Relaxed structures from a DFT study of the aqueous cleavage of the Si-Cl bond of SiCl(OH)2-Cl by F⁻; 3 further explicit waters

They can include metastable forms and fragments. Learned potentials proposed many of the starting structures.

The reactants' complex (2 Cl, 1 F, 8 H, 5 O and 1 Si atoms, charge -1, singlet), relaxed in B3LYP-D4 in a continuum of water:
17
pbc="F F F"
O -0.373 2.084 0.115
Si -0.493 1.545 1.618
O -1.209 0.12 1.84
Cl -1.591 2.93 2.688
Cl 1.398 1.498 2.495
F 0.69 0.781 -1.67
O -0.474 -1.894 0.374
O 2.052 -1.046 -0.371
O -1.299 -0.886 -2.062
H 0.09 1.538 -0.637
H -0.927 -0.683 1.282
H -0.875 -1.67 -0.501
H 0.485 -1.713 0.224
H 2.57 -0.612 0.323
H 1.613 -0.307 -0.871
H -1.114 -1.441 -2.834
H -0.541 -0.244 -2.011

The products' complex (2 Cl, 1 F, 8 H, 5 O and 1 Si atoms, charge -1, singlet), relaxed in B3LYP-D4 in a continuum of water:
17
pbc="F F F"
O 1.485 0.236 -1.767
Si 1.786 1.373 -0.668
O 1.808 0.937 0.873
Cl 0.525 2.988 -0.953
Cl -1.247 -1.041 -1.99
F 3.259 1.913 -1.005
O -0.111 -2.61 0.506
O -2.285 0.743 0.394
O -0.217 -0.252 1.933
H 0.58 -0.18 -1.849
H -2.017 0.246 -0.414
H -0.745 -3.294 0.772
H -0.492 -2.219 -0.315
H -0.992 0.166 1.484
H -2.168 1.676 0.16
H -0.178 -1.154 1.531
H 1.008 0.473 1.308

An intermediate (2 Cl, 1 F, 8 H, 5 O and 1 Si atoms, charge -1, singlet), relaxed in B3LYP-D4 in a continuum of water:
17
pbc="F F F"
O 0.536 -0.39 -1.839
Si 1.261 0.953 -1.266
O 0.504 2.046 -0.268
Cl 2.144 -0.052 0.549
Cl 0.455 2.153 -3.113
F 2.759 1.299 -1.795
O 0.077 -2.607 -0.39
O -1.065 1.087 1.827
O -1.756 -1.513 1.302
H 0.467 -1.195 -1.258
H -0.006 2.713 -0.758
H 0.863 -2.819 0.135
H -0.575 -2.251 0.268
H -1.846 1.662 1.829
H -0.494 1.442 1.108
H -1.812 -1.952 2.164
H -1.512 -0.575 1.505

A reactant or product on its own (2 Cl, 2 H, 2 O and 1 Si atoms, singlet), relaxed in B3LYP-D4 in a continuum of water:
7
pbc="F F F"
O -0.003 -1.435 -0.585
Si -0.034 0.026 0.104
O 0.515 1.027 -1.039
Cl 1.144 0.091 1.791
Cl -1.937 0.537 0.7
H -0.291 -2.225 -0.101
H 0.605 1.978 -0.87

A reactant or product on its own (1 Cl, 1 F, 2 H, 2 O and 1 Si atoms, singlet), relaxed in B3LYP-D4 in a continuum of water:
7
pbc="F F F"
O -1.07 -0.194 1.079
Si 0.109 0.095 0.02
O 0.199 -1.229 -0.893
F 1.498 0.363 0.774
Cl -0.22 1.793 -1.082
H -1.344 0.471 1.73
H 0.828 -1.298 -1.628
